Relaxed point defects in Ag2CdSnTe3S (Cm)

Each is one defect in a periodic cell, named by the atoms that it adds and removes. Nearby atoms may have rearranged, and its site needn't be the most stable one. Unless it was free, the lattice is the bulk crystal's, which may come from another functional.

One Te vacancy (Ag12Cd6S6Sn6Te17), loosely relaxed in r2SCAN+rVV10:
47
Lattice="4.2886 8.9203 -6.316 4.4285 8.9203 6.3143 8.7171 -8.9203 -0.0017" pbc="T T T"
S 8.613 4.358 -4.866
S 12.94 -0.106 -4.811
Cd 10.821 4.942 -3.791
Cd 6.386 8.854 -3.496
Sn 6.661 4.434 -3.343
Sn 11.116 0.604 -3.127
Te 6.49 -2.235 -1.681
Te 10.88 -1.964 -1.749
Te 6.676 2.184 -1.729
Te 2.183 2.271 -1.704
Te 6.488 6.641 -1.698
Te 15.242 6.617 -1.7
Te 10.866 6.729 -1.673
Te 6.302 11.115 -1.743
Te 10.8 11.195 -1.684
Ag 8.708 -2.028 -0.06
Ag 4.424 2.411 -0.094
Ag 4.225 6.267 -0.108
Ag 8.514 10.866 -0.108
Ag 8.714 -7.09 -0.025
Ag 4.315 -2.504 0.026
Ag 13.059 6.448 -0.027
Ag 8.632 7 -0.036
Ag 12.99 11.199 -0.013
Ag 8.668 15.741 0.019
Ag 8.389 2.038 0.384
Ag 13.43 2.4 0.495
Te 8.894 -4.544 1.177
Te 4.512 -0.018 1.289
Te 8.942 4.526 1.258
Te 4.516 8.747 1.278
Te 13.361 8.841 1.337
Te 8.867 13.288 1.294
S 4.355 4.375 1.503
S 8.72 8.95 1.515
S 8.711 -0.085 1.552
S 13.102 4.533 1.583
Cd 10.99 8.874 2.801
Cd 10.919 -0.016 2.939
Sn 2.35 4.427 2.949
Cd 6.561 4.504 2.874
Sn 6.707 0.055 3.004
Sn 11.104 4.449 3.031
Cd 15.309 4.649 3.004
Sn 6.746 8.953 2.988
Te 6.585 6.729 4.632
Te 10.939 2.227 4.658

One Te vacancy (Ag12Cd6S6Sn6Te17, charge +2), relaxed in r2SCAN+rVV10:
47
Lattice="4.2886 8.9203 -6.316 4.4285 8.9203 6.3143 8.7171 -8.9203 -0.0017" pbc="T T T"
S 8.591 4.371 -4.895
S 4.334 8.763 -4.826
Cd 10.801 5.053 -3.873
Sn 6.649 4.451 -3.356
Cd 6.505 8.832 -3.437
Sn 11.093 0.166 -3.315
Te 6.699 2.188 -1.76
Te 6.323 11.127 -1.757
Te 6.491 -2.225 -1.678
Te 2.199 2.258 -1.662
Te 6.486 6.628 -1.668
Te 15.236 6.628 -1.702
Te 10.801 6.767 -1.692
Te 10.808 11.225 -1.66
Te 10.847 -2.091 -1.641
Ag 4.465 2.451 -0.107
Ag 12.999 6.308 -0.135
Ag 8.52 10.9 -0.095
Ag 8.685 15.766 -0.068
Ag 8.717 -7.137 -0.035
Ag 4.329 -2.474 0.036
Ag 8.651 -2.057 0.02
Ag 4.265 6.342 -0.013
Ag 8.609 6.997 0.018
Ag 12.994 11.204 0.01
Ag 8.388 2.03 0.356
Ag 13.462 2.505 0.434
Te 8.891 -4.586 1.175
Te 13.335 8.766 1.238
Te 4.539 0.018 1.267
Te 8.923 4.514 1.258
Te 4.5 8.848 1.268
Te 8.848 13.346 1.278
S 4.375 4.39 1.512
S 8.729 8.981 1.501
S 8.718 -0.07 1.556
S 13.092 4.571 1.626
Cd 10.973 8.868 2.814
Cd 10.917 0.006 2.941
Sn 2.354 4.43 2.927
Cd 6.567 4.529 2.894
Sn 6.714 0.097 3.005
Sn 11.066 4.444 3.044
Cd 15.317 4.549 2.994
Sn 6.742 8.984 2.956
Te 6.617 6.78 4.626
Te 10.938 2.224 4.682

One Te vacancy (Ag12Cd6S6Sn6Te17, charge +1, atomic moments summing to 0.7 μB), relaxed in r2SCAN+rVV10:
47
Lattice="4.2886 8.9203 -6.316 4.4285 8.9203 6.3143 8.7171 -8.9203 -0.0017" pbc="T T T"
S 8.6 4.358 -4.878
S 4.294 8.798 -4.82
Cd 10.812 4.99 -3.835
Cd 6.452 8.839 -3.466
Sn 6.656 4.443 -3.343
Sn 11.134 0.425 -3.2
Te 6.304 11.123 -1.751
Te 6.481 -2.224 -1.68
Te 10.858 -2.018 -1.701
Te 6.673 2.189 -1.735
Te 2.183 2.261 -1.69
Te 6.475 6.634 -1.676
Te 15.254 6.633 -1.69
Te 10.845 6.737 -1.68
Te 10.79 11.2 -1.674
Ag 4.423 2.428 -0.091
Ag 4.221 6.296 -0.056
Ag 13.044 6.394 -0.069
Ag 8.504 10.87 -0.103
Ag 8.71 -7.097 -0.029
Ag 4.31 -2.499 0.025
Ag 8.671 -2.03 -0.03
Ag 8.625 6.998 -0.024
Ag 12.977 11.196 -0.01
Ag 8.681 15.747 0.001
Ag 8.378 2.036 0.377
Ag 13.451 2.458 0.474
Te 8.898 -4.554 1.173
Te 4.526 -0.009 1.278
Te 8.933 4.523 1.257
Te 4.508 8.8 1.271
Te 13.364 8.818 1.309
Te 8.86 13.304 1.287
S 4.362 4.381 1.519
S 8.728 8.957 1.508
S 8.715 -0.077 1.559
S 13.097 4.56 1.613
Cd 10.987 8.882 2.806
Cd 10.92 0 2.942
Sn 2.348 4.434 2.946
Cd 6.568 4.508 2.886
Sn 6.71 0.065 3.007
Sn 11.083 4.449 3.04
Cd 15.32 4.604 3.003
Sn 6.746 8.964 2.971
Te 6.591 6.75 4.628
Te 10.934 2.229 4.675

One interstitial Ag atom (Ag13Cd6S6Sn6Te18, charge +1), relaxed in r2SCAN+rVV10:
49
Lattice="4.2886 8.9203 -6.316 4.4285 8.9203 6.3143 8.7171 -8.9203 -0.0017" pbc="T T T"
S 12.892 0.001 -4.918
S 8.685 4.465 -4.771
Cd 6.2 8.918 -3.469
Cd 10.875 4.456 -3.402
Sn 10.983 -0.008 -3.335
Sn 6.698 4.422 -3.331
Ag 8.561 8.925 -1.931
Te 10.949 -2.232 -1.701
Te 10.952 2.214 -1.688
Te 6.486 6.661 -1.684
Te 10.935 6.746 -1.698
Te 15.217 6.655 -1.683
Te 10.947 11.111 -1.705
Te 6.494 11.162 -1.659
Te 6.53 -2.252 -1.624
Te 2.183 2.205 -1.647
Te 6.533 2.256 -1.628
Ag 8.652 -6.876 -0.047
Ag 8.756 -2.017 -0.044
Ag 8.753 2.028 -0.036
Ag 13.054 6.447 0.042
Ag 8.711 6.929 0.035
Ag 8.742 10.909 0.041
Ag 13.063 11.401 0.049
Ag 8.682 15.795 -0.044
Ag 4.346 -2.435 0.081
Ag 4.328 2.43 0.052
Ag 13.042 2.47 0.088
Ag 4.323 6.446 0.08
Te 8.91 -4.453 1.282
Te 8.904 4.472 1.283
Te 4.604 8.916 1.295
Te 13.216 8.925 1.29
Te 8.915 13.369 1.284
Te 4.576 0.007 1.382
S 8.898 0.004 1.417
S 4.394 4.441 1.541
S 13.099 4.473 1.552
S 8.773 8.917 1.59
Sn 6.965 0.005 2.902
Cd 11.01 -0.014 2.923
Cd 6.579 4.49 2.923
Cd 6.581 13.343 2.918
Sn 2.4 4.457 2.976
Sn 11.106 4.488 3
Sn 6.773 8.915 3.03
Cd 10.955 8.916 2.989
Te 10.911 2.254 4.61
Te 6.635 6.705 4.677

One interstitial Ag atom (Ag13Cd6S6Sn6Te18, charge -1), relaxed in r2SCAN+rVV10:
49
Lattice="4.2886 8.9203 -6.316 4.4285 8.9203 6.3143 8.7171 -8.9203 -0.0017" pbc="T T T"
S 8.563 4.53 -4.763
S 4.402 8.916 -4.7
Cd 10.828 4.411 -3.518
Cd 6.761 0.01 -3.253
Sn 11.108 -0.021 -3.294
Sn 6.613 4.546 -3.248
Cd 6.478 8.948 -3.182
Te 2.23 2.044 -1.912
Te 10.963 6.646 -1.793
Te 10.939 11.186 -1.76
Te 10.858 -2.244 -1.674
Te 10.847 2.24 -1.722
Te 6.495 -2.275 -1.611
Te 6.476 2.307 -1.627
Te 15.176 6.662 -1.626
Te 6.503 6.696 -1.47
Te 6.533 11.2 -1.474
Ag 8.786 -7.069 -0.112
Ag 8.78 15.929 -0.068
Ag 4.209 -2.428 -0.016
Ag 8.674 2.027 0.01
Ag 4.19 2.438 -0.035
Ag 8.839 6.914 -0.042
Ag 8.675 -2.126 0.063
Ag 12.947 2.452 0.071
Ag 12.993 6.452 0.09
Ag 8.832 11.052 0.051
Ag 12.97 11.424 0.118
Ag 4.236 6.464 0.157
S 9.494 8.96 1.24
Te 8.933 -4.601 1.267
Te 4.342 0.01 1.321
Te 12.71 0.018 1.342
Te 8.89 4.471 1.295
Te 13.397 8.931 1.291
Te 8.858 13.505 1.336
S 8.445 -0.027 1.418
S 4.301 4.391 1.545
S 13.028 4.463 1.56
Sn 7.091 8.892 2.212
Cd 10.458 0.016 2.94
Cd 6.51 4.527 2.887
Sn 6.554 0.005 2.977
Sn 11.057 4.449 3.026
Cd 15.216 4.418 2.961
Sn 2.358 4.419 3.055
Ag 4.576 8.863 4.11
Te 6.658 6.834 4.433
Te 10.87 2.261 4.73

One interstitial Ag atom (Ag13Cd6S6Sn6Te18, atomic moments summing to 0.7 μB), relaxed in r2SCAN+rVV10:
49
Lattice="4.2886 8.9203 -6.316 4.4285 8.9203 6.3143 8.7171 -8.9203 -0.0017" pbc="T T T"
S 8.63 4.493 -4.77
S 4.328 8.913 -4.71
Cd 10.844 4.425 -3.441
Sn 11.047 -0.007 -3.277
Sn 6.642 4.505 -3.311
Cd 6.5 8.937 -3.305
Te 6.469 -2.25 -1.684
Te 10.876 -2.226 -1.653
Te 2.161 2.178 -1.697
Te 10.858 2.226 -1.673
Te 6.473 2.27 -1.697
Te 10.962 6.681 -1.745
Te 15.168 6.687 -1.697
Te 10.957 11.163 -1.732
Te 6.5 6.683 -1.604
Te 6.506 11.199 -1.61
Ag 8.774 6.898 -0.1
Ag 8.767 10.981 -0.075
Ag 8.656 -6.98 0.013
Ag 4.28 -2.454 0.015
Ag 8.642 -2.072 -0.026
Ag 8.637 2.045 -0.019
Ag 12.997 2.441 0.046
Ag 4.289 2.461 0.001
Ag 13.02 6.444 0.078
Ag 4.296 6.48 0.082
Ag 13.024 11.41 0.085
Ag 8.651 15.846 0.053
Te 8.894 -4.507 1.269
Te 4.448 0.01 1.293
Te 8.874 4.483 1.273
S 9.093 8.932 1.296
Te 13.342 8.924 1.275
Te 8.849 13.391 1.311
S 8.563 -0.012 1.394
Te 4.43 8.929 1.364
S 4.359 4.445 1.524
S 13.071 4.448 1.54
Cd 10.639 0.012 2.803
Sn 7.042 8.919 2.764
Cd 6.539 4.496 2.897
Cd 15.24 4.451 2.949
Cd 11.052 8.929 2.919
Sn 6.66 0.003 2.967
Sn 2.382 4.443 2.984
Sn 11.072 4.465 2.974
Ag 4.397 8.871 4.33
Te 10.881 2.243 4.632
Te 6.582 6.726 4.62

One Ag vacancy (Ag11Cd6S6Sn6Te18, charge -1), relaxed in r2SCAN+rVV10:
47
Lattice="4.2886 8.9203 -6.316 4.4285 8.9203 6.3143 8.7171 -8.9203 -0.0017" pbc="T T T"
S 12.966 0.126 -4.872
S 8.667 4.432 -4.834
Cd 10.92 4.422 -3.497
Cd 6.385 8.954 -3.457
Sn 11.071 -0.027 -3.36
Sn 6.688 4.467 -3.363
Te 6.528 -2.233 -1.682
Te 10.834 -2.22 -1.667
Te 10.868 2.202 -1.706
Te 6.468 2.28 -1.677
Te 6.525 6.693 -1.711
Te 10.88 6.668 -1.73
Te 15.241 6.695 -1.704
Te 10.932 11.115 -1.678
Te 6.527 11.205 -1.697
Te 1.918 2.155 -1.576
Ag 4.181 2.495 -0.094
Ag 13.2 11.376 -0.119
Ag 4.316 -2.464 0.004
Ag 8.663 1.982 -0.019
Ag 13.035 2.466 0.006
Ag 4.32 6.43 -0.017
Ag 13.035 6.457 -0.001
Ag 8.689 6.939 -0.006
Ag 8.7 10.911 -0.017
Ag 8.659 -2.104 0.128
Ag 8.669 15.902 0.057
Te 8.925 -4.667 1.161
Te 4.502 0.034 1.269
Te 8.876 4.463 1.286
Te 4.522 8.904 1.282
Te 13.244 8.937 1.288
Te 8.862 13.388 1.296
S 8.735 -0.005 1.527
S 4.362 4.44 1.515
S 13.081 4.472 1.53
S 8.72 8.93 1.526
Sn 2.33 4.491 2.927
Cd 6.539 4.465 2.924
Cd 10.92 8.938 2.914
Sn 6.724 -0.011 2.957
Cd 10.917 0.115 2.975
Sn 11.087 4.442 2.999
Sn 6.73 8.972 3.004
Cd 6.554 13.291 2.991
Te 6.567 6.724 4.634
Te 11.233 2.318 4.74

Sn in place of one Cd atom (Ag12Cd5S6Sn7Te18, charge +2), loosely relaxed in r2SCAN+rVV10:
48
Lattice="4.2886 8.9203 -6.316 4.4285 8.9203 6.3143 8.7171 -8.9203 -0.0017" pbc="T T T"
S 8.649 4.468 -4.822
S 4.351 8.913 -4.764
Sn 6.634 4.389 -3.431
Cd 10.846 4.457 -3.438
Sn 6.451 8.917 -3.351
Sn 10.973 -0.006 -3.276
Te 6.528 -2.224 -1.682
Te 10.882 -2.237 -1.671
Te 2.146 2.21 -1.696
Te 10.872 2.236 -1.685
Te 6.534 2.255 -1.674
Te 6.518 6.648 -1.692
Te 15.214 6.644 -1.665
Te 10.853 6.686 -1.686
Te 6.496 11.18 -1.687
Te 10.854 11.15 -1.679
Ag 8.692 -6.953 0.006
Ag 4.32 -2.477 -0.031
Ag 8.681 -1.977 -0.004
Ag 8.693 1.978 0.015
Ag 4.304 2.451 -0.036
Ag 12.996 2.453 0.039
Ag 13.003 6.441 0.01
Ag 4.313 6.467 0.029
Ag 8.688 6.923 0.021
Ag 8.672 10.894 0.001
Ag 13.027 11.397 -0.01
Ag 8.694 15.887 -0.035
Te 8.879 -4.461 1.238
Te 13.272 8.921 1.249
Te 8.831 13.4 1.227
Te 4.462 -0.003 1.295
Te 8.886 4.453 1.272
Te 4.521 8.92 1.287
S 8.708 -0.004 1.522
S 4.399 4.442 1.482
S 13.064 4.459 1.516
S 8.723 8.922 1.51
Cd 10.911 -0.003 2.926
Cd 15.242 4.45 2.901
Sn 2.39 4.519 2.891
Cd 6.572 4.472 2.903
Cd 10.922 8.922 2.885
Sn 6.777 -0.002 3.041
Sn 11.086 4.461 2.993
Sn 6.74 8.922 2.973
Te 6.589 6.714 4.619
Te 10.941 2.247 4.652

Sn in place of one Cd atom (Ag12Cd5S6Sn7Te18), relaxed in r2SCAN+rVV10:
48
Lattice="4.2886 8.9203 -6.316 4.4285 8.9203 6.3143 8.7171 -8.9203 -0.0017" pbc="T T T"
S 12.669 -0.042 -4.843
S 8.652 4.427 -4.79
Sn 6.476 9.005 -3.87
Cd 10.838 4.457 -3.41
Sn 10.762 -0.023 -3.331
Sn 6.666 4.471 -3.331
Te 6.514 6.82 -1.818
Te 10.852 11.11 -1.755
Te 10.851 -2.251 -1.703
Te 10.849 2.206 -1.699
Te 10.853 6.73 -1.735
Te 6.536 11.117 -1.726
Te 6.492 -2.268 -1.637
Te 2.107 2.193 -1.635
Te 6.484 2.335 -1.584
Te 15.184 6.657 -1.643
Ag 4.352 6.477 -0.06
Ag 8.646 6.991 -0.056
Ag 8.612 -6.943 0.032
Ag 4.247 -2.552 0.009
Ag 8.688 -1.99 0.003
Ag 8.702 2.025 0.041
Ag 13.037 2.417 -0.034
Ag 12.955 6.44 0.028
Ag 8.696 10.806 -0.022
Ag 12.983 11.392 -0.036
Ag 4.227 2.534 0.069
Ag 8.615 15.745 0.076
Te 4.993 -0.011 1.007
Te 8.874 -4.468 1.278
Te 8.857 4.528 1.264
Te 4.574 8.908 1.284
Te 13.005 8.931 1.28
Te 8.869 13.281 1.292
S 8.946 0.003 1.5
S 13.072 4.417 1.483
S 4.343 4.524 1.535
S 8.708 8.895 1.574
Sn 6.942 -0.007 2.914
Cd 15.238 4.417 2.898
Cd 6.55 4.482 2.914
Cd 11.037 -0.004 2.977
Sn 2.35 4.48 2.99
Sn 11.089 4.491 2.957
Sn 6.729 8.907 3.023
Cd 10.823 8.97 3.057
Te 10.911 2.283 4.62
Te 6.517 6.709 4.687

Sn in place of one Cd atom (Ag12Cd5S6Sn7Te18, charge +1, atomic moments summing to 0.7 μB), relaxed in r2SCAN+rVV10:
48
Lattice="4.2886 8.9203 -6.316 4.4285 8.9203 6.3143 8.7171 -8.9203 -0.0017" pbc="T T T"
S 12.879 -0.018 -4.816
S 8.647 4.455 -4.816
Sn 6.455 8.932 -3.516
Sn 6.648 4.419 -3.388
Cd 10.841 4.457 -3.44
Sn 10.881 -0.008 -3.322
Te 6.506 -2.244 -1.668
Te 10.857 -2.239 -1.707
Te 2.129 2.206 -1.675
Te 10.854 2.224 -1.703
Te 6.511 2.273 -1.651
Te 6.504 6.671 -1.697
Te 10.854 6.707 -1.722
Te 15.183 6.655 -1.669
Te 10.851 11.136 -1.725
Te 6.5 11.19 -1.669
Ag 8.646 -6.948 -0.006
Ag 4.287 -2.504 -0.027
Ag 8.681 -1.989 -0.011
Ag 8.692 2.011 0.022
Ag 12.988 2.441 0.014
Ag 4.281 2.506 -0.009
Ag 12.972 6.438 0.014
Ag 4.288 6.477 -0.003
Ag 8.684 6.963 -0.019
Ag 8.687 10.842 -0.022
Ag 12.997 11.397 -0.025
Ag 8.633 15.817 0.007
Te 8.877 -4.467 1.246
Te 4.678 0.001 1.186
Te 13.153 8.926 1.246
Te 8.856 13.34 1.248
Te 8.874 4.492 1.267
Te 4.535 8.918 1.28
S 8.804 0 1.493
S 13.06 4.446 1.504
S 4.366 4.48 1.506
S 8.715 8.91 1.536
Cd 10.952 -0.002 2.935
Cd 15.244 4.432 2.886
Sn 2.364 4.502 2.932
Cd 6.56 4.485 2.902
Cd 10.884 8.933 2.945
Sn 6.843 0 2.967
Sn 11.08 4.472 2.977
Sn 6.73 8.918 2.99
Te 10.914 2.26 4.631
Te 6.544 6.715 4.647

Sn in place of one Ag atom (Ag11Cd6S6Sn7Te18, charge +3), loosely relaxed in r2SCAN+rVV10:
48
Lattice="4.2886 8.9203 -6.316 4.4285 8.9203 6.3143 8.7171 -8.9203 -0.0017" pbc="T T T"
S 13.01 0.139 -4.895
S 8.598 4.466 -4.788
Cd 6.606 8.892 -3.417
Sn 10.914 0.074 -3.318
Sn 6.611 4.46 -3.33
Cd 10.691 4.477 -3.336
Te 6.475 -2.263 -1.656
Te 10.922 -2.154 -1.678
Te 2.346 2.201 -1.674
Te 6.481 2.232 -1.697
Te 15.18 6.596 -1.673
Te 6.475 6.676 -1.692
Te 6.515 11.096 -1.669
Te 10.917 11.13 -1.685
Te 10.825 2.24 -1.642
Te 10.864 6.714 -1.649
Sn 8.744 -6.821 -0.146
Ag 8.678 -1.945 -0.08
Ag 4.281 -2.504 0.006
Ag 8.622 1.94 0.024
Ag 13.025 2.491 -0.04
Ag 13.004 6.38 0.029
Ag 4.329 6.483 0.045
Ag 8.633 6.942 -0.005
Ag 8.708 10.925 -0.013
Ag 8.659 15.905 -0.029
Ag 4.434 2.465 0.142
Ag 12.974 11.357 0.122
Te 8.901 4.44 1.24
Te 8.857 -4.439 1.328
Te 4.588 -0.043 1.255
Te 13.203 8.86 1.258
Te 4.51 8.973 1.268
Te 8.855 13.415 1.25
S 8.742 -0.042 1.53
S 13.102 4.407 1.542
S 4.409 4.498 1.525
S 8.707 8.936 1.508
Cd 10.932 -0.16 2.87
Cd 6.608 4.439 2.909
Sn 11.098 4.536 2.931
Cd 15.275 4.581 2.881
Sn 6.716 8.805 2.919
Cd 10.88 8.896 2.915
Sn 6.756 -0.019 3
Sn 2.497 4.374 3.037
Te 10.826 2.215 4.641
Te 6.565 6.686 4.646

Sn in place of one Ag atom (Ag11Cd6S6Sn7Te18, charge +1), loosely relaxed in r2SCAN+rVV10:
48
Lattice="4.2886 8.9203 -6.316 4.4285 8.9203 6.3143 8.7171 -8.9203 -0.0017" pbc="T T T"
S 8.621 4.459 -4.811
S 4.217 8.558 -4.456
Sn 6.631 4.444 -3.351
Cd 10.792 4.421 -3.439
Cd 6.51 8.839 -3.261
Sn 10.894 -0.064 -3.171
Te 2.387 2.397 -1.991
Te 10.866 6.702 -1.759
Te 6.41 -2.219 -1.681
Te 6.53 2.241 -1.684
Te 10.861 2.236 -1.657
Te 15.146 6.648 -1.744
Te 6.482 11.172 -1.673
Te 10.891 11.152 -1.666
Te 10.749 -2.287 -1.563
Te 6.527 6.579 -1.602
Sn 8.959 -7.2 -0.075
Ag 8.581 15.91 -0.089
Ag 4.235 -2.462 0.035
Ag 8.519 -1.91 0.021
Ag 8.677 1.997 0.017
Ag 4.326 2.451 0.018
Ag 13.021 2.486 0.016
Ag 4.279 6.428 -0.012
Ag 12.97 6.492 -0.015
Ag 8.741 6.885 -0.004
Ag 8.664 10.909 -0.029
Ag 13.052 11.367 0.03
Te 8.853 -4.476 1.209
Te 4.509 8.921 1.228
Te 8.937 13.415 1.155
Te 4.455 0.008 1.3
Te 8.853 4.456 1.304
Te 13.236 8.913 1.302
S 8.736 8.906 1.446
S 8.702 0.03 1.541
S 4.372 4.451 1.515
S 13.043 4.499 1.471
Cd 15.297 4.716 2.694
Cd 10.924 -0.02 2.876
Sn 2.382 4.417 2.949
Sn 6.749 8.934 2.878
Cd 10.88 8.942 2.892
Sn 6.696 0.037 2.972
Cd 6.537 4.504 2.957
Sn 11.083 4.536 2.951
Te 10.962 2.293 4.606
Te 6.537 6.815 4.635

Sn in place of one Ag atom (Ag11Cd6S6Sn7Te18, charge +2, atomic moments summing to 0.7 μB), loosely relaxed in r2SCAN+rVV10:
48
Lattice="4.2886 8.9203 -6.316 4.4285 8.9203 6.3143 8.7171 -8.9203 -0.0017" pbc="T T T"
S 8.609 4.468 -4.801
S 12.978 -0.059 -4.68
Cd 10.746 4.45 -3.39
Sn 10.91 0.011 -3.256
Sn 6.62 4.448 -3.344
Cd 6.569 8.869 -3.347
Te 2.397 2.282 -1.828
Te 6.428 -2.245 -1.68
Te 6.519 2.231 -1.696
Te 10.834 2.238 -1.652
Te 6.468 6.632 -1.661
Te 15.177 6.627 -1.697
Te 10.856 6.705 -1.698
Te 6.493 11.136 -1.673
Te 10.897 11.137 -1.677
Te 10.851 -2.217 -1.636
Sn 8.804 -6.975 -0.135
Ag 8.602 -1.925 -0.07
Ag 4.241 -2.488 0.008
Ag 8.647 1.964 0.033
Ag 13.016 2.486 -0.023
Ag 12.989 6.432 -0.006
Ag 4.294 6.459 0.039
Ag 8.655 6.92 -0.031
Ag 8.684 10.915 -0.026
Ag 8.619 15.903 -0.022
Ag 4.41 2.457 0.099
Ag 13.003 11.363 0.09
Te 4.505 8.954 1.249
Te 8.883 13.405 1.213
Te 8.856 -4.428 1.274
Te 4.53 -0.027 1.273
Te 8.855 4.459 1.253
Te 13.221 8.881 1.273
S 8.715 -0.022 1.526
S 4.385 4.475 1.527
S 13.062 4.452 1.498
S 8.718 8.915 1.467
Cd 15.264 4.618 2.795
Cd 10.916 -0.102 2.865
Cd 6.569 4.469 2.936
Sn 11.068 4.543 2.915
Sn 6.733 8.864 2.893
Cd 10.879 8.914 2.893
Sn 6.727 0.003 2.986
Sn 2.433 4.404 3
Te 10.83 2.263 4.57
Te 6.531 6.748 4.639

One interstitial Te atom (Ag12Cd6S6Sn6Te19, charge -2), loosely relaxed in r2SCAN+rVV10:
49
Lattice="4.2886 8.9203 -6.316 4.4285 8.9203 6.3143 8.7171 -8.9203 -0.0017" pbc="T T T"
S 4.717 8.938 -4.923
S 8.662 4.441 -4.74
Sn 11.034 0.034 -3.97
Cd 6.83 8.919 -3.581
Cd 10.924 4.263 -3.42
Sn 6.674 4.522 -3.302
Te 10.656 11.4 -1.855
Te 10.793 -2.025 -1.828
Te 10.867 2.015 -1.813
Te 10.708 6.516 -1.76
Te 6.602 11.128 -1.785
Te 2.257 2.254 -1.66
Te 15.207 6.747 -1.708
Te 6.523 6.77 -1.709
Te 6.53 2.404 -1.527
Te 6.388 -2.202 -1.397
Ag 12.954 5.635 -0.478
Ag 12.909 11.998 -0.461
Te 13.383 9.193 -0.32
Ag 13.053 2.249 -0.229
Ag 4.188 6.372 -0.237
Ag 8.679 15.888 -0.067
Ag 8.729 -6.898 -0.024
Ag 8.792 1.9 -0.002
Ag 8.739 -1.921 0.06
Ag 8.615 6.936 0.095
Ag 8.644 10.998 0.072
Ag 4.144 -2.397 0.231
Ag 4.308 2.232 0.203
Te 9.008 4.441 1.227
Te 4.499 8.778 1.213
Te 8.956 -4.422 1.289
Te 8.9 13.452 1.317
S 4.388 4.452 1.352
Te 5.035 -0.066 1.469
S 13.283 4.097 1.459
S 8.578 8.978 1.541
S 8.93 0.032 1.634
Te 12.335 7.67 1.783
Cd 6.591 4.642 2.672
Sn 11.304 4.859 2.805
Cd 11.095 0.245 2.982
Sn 2.501 4.503 2.961
Cd 15.31 4.566 2.999
Sn 6.599 8.996 2.984
Cd 10.454 9.057 3.269
Sn 7.272 0.021 3.48
Te 11.088 2.611 4.536
Te 6.62 6.741 4.577

One interstitial Te atom (Ag12Cd6S6Sn6Te19), relaxed in r2SCAN+rVV10:
49
Lattice="4.2886 8.9203 -6.316 4.4285 8.9203 6.3143 8.7171 -8.9203 -0.0017" pbc="T T T"
S 4.791 8.958 -4.842
S 8.685 4.763 -4.698
Te 7.991 1.067 -4.037
Sn 11.474 -0.064 -3.476
Cd 10.911 4.481 -3.391
Sn 6.689 4.603 -3.262
Cd 6.847 8.923 -3.337
Te 10.925 -2.187 -1.767
Te 10.872 2.135 -1.823
Te 2.17 2.192 -1.752
Te 15.386 6.512 -1.784
Te 10.859 11.155 -1.76
Te 6.628 -2.467 -1.662
Te 6.464 2.369 -1.686
Te 6.614 11.202 -1.731
Te 10.994 6.742 -1.648
Te 6.586 6.766 -1.576
Ag 4.328 -2.409 -0.161
Ag 13.032 2.532 -0.226
Ag 13.144 5.965 -0.158
Ag 8.667 2.014 -0.078
Ag 8.832 15.969 -0.086
Ag 8.742 -6.942 -0.05
Ag 8.801 -1.926 -0.009
Ag 4.258 2.401 -0.012
Ag 4.307 6.538 -0.013
Ag 8.81 6.889 0.044
Ag 8.727 11.077 0.043
Ag 12.854 11.765 0.017
Te 14.213 8.48 0.689
Te 8.892 -4.444 1.197
Te 4.712 -0.017 1.204
Te 13.054 0.1 1.212
Te 9.026 4.425 1.247
Te 8.973 13.515 1.27
S 4.425 4.454 1.357
S 8.404 8.982 1.361
S 8.811 0.056 1.476
S 13.15 4.265 1.588
Cd 6.605 4.382 2.739
Cd 10.363 8.254 2.699
Sn 2.452 4.388 2.807
Sn 6.507 8.911 2.906
Cd 6.656 13.387 2.882
Cd 10.883 -0.065 2.987
Sn 6.861 0.002 2.956
Sn 11.154 4.197 3.044
Te 6.627 6.649 4.462
Te 10.842 2.09 4.822

One interstitial Te atom (Ag12Cd6S6Sn6Te19, charge +2), loosely relaxed in r2SCAN+rVV10:
49
Lattice="4.2886 8.9203 -6.316 4.4285 8.9203 6.3143 8.7171 -8.9203 -0.0017" pbc="T T T"
S 12.895 0.022 -4.892
S 8.641 4.421 -4.836
Cd 6.437 8.928 -3.723
Cd 10.805 4.408 -3.491
Sn 11.015 0.007 -3.312
Sn 6.703 4.387 -3.342
Te 11.039 6.841 -1.896
Te 11.02 10.959 -1.874
Te 6.566 6.714 -1.794
Te 6.574 11.108 -1.755
Te 11.079 -2.243 -1.722
Te 11.111 2.263 -1.71
Te 15.105 6.65 -1.665
Te 6.541 -2.325 -1.578
Te 2.057 2.293 -1.567
Te 6.528 2.295 -1.579
Te 8.956 8.865 -1.524
Ag 8.844 -2.041 -0.162
Ag 8.853 2.08 -0.21
Ag 4.286 -2.521 -0.008
Ag 4.269 2.567 -0.028
Ag 13.016 11.308 0.041
Ag 8.529 15.863 -0.025
Ag 8.547 -6.842 0.055
Ag 13.189 2.428 0.106
Ag 4.461 6.508 0.061
Ag 12.974 6.508 0.109
Ag 8.398 6.827 0.411
Ag 8.488 10.967 0.369
Te 4.59 0.023 1.012
S 9.125 0.029 1.199
Te 8.882 -4.397 1.281
Te 8.91 13.437 1.304
Te 8.874 4.371 1.356
Te 4.632 8.917 1.377
Te 13.161 8.927 1.407
S 4.36 4.493 1.527
S 13.076 4.469 1.522
S 8.665 8.913 1.887
Sn 7.06 -0.004 2.443
Cd 11.022 -0.023 2.941
Cd 15.266 4.426 2.892
Cd 6.498 4.505 2.92
Sn 2.371 4.486 2.967
Sn 11.118 4.452 3.019
Cd 10.919 8.895 3.131
Sn 6.673 8.921 3.255
Te 10.873 2.227 4.631
Te 6.498 6.628 4.762
